Relaxed crystal structures

MgGa2SiN4 (I-42m), relaxed in PBEsol:
{"group": "I-42m", "cell": {"a": 4.545, "c": 8.499}, "sites": [["Mg", "2a", 0, 0, 0], ["Ga", "4d", 0, 0.5, 0.25], ["Si", "2b", 0, 0, 0.5], ["N", "8i", 0.2214, 0.2214, 0.379]]}

MgGa2SiN4 (Pmn21), relaxed in PBEsol:
{"group": "Pmn2_1", "cell": {"a": 6.411, "b": 5.389, "c": 5.096}, "sites": [["Mg", "2a", 0, 0.8397, 0.995], ["Ga", "4b", 0.2516, 0.3301, 0.0026], ["Si", "2a", 0, 0.1787, 0.5037], ["N", "2a", 0, 0.8642, 0.4075], ["N", "2a", 0, 0.1974, 0.8471], ["N", "4b", 0.2229, 0.3283, 0.384]]}
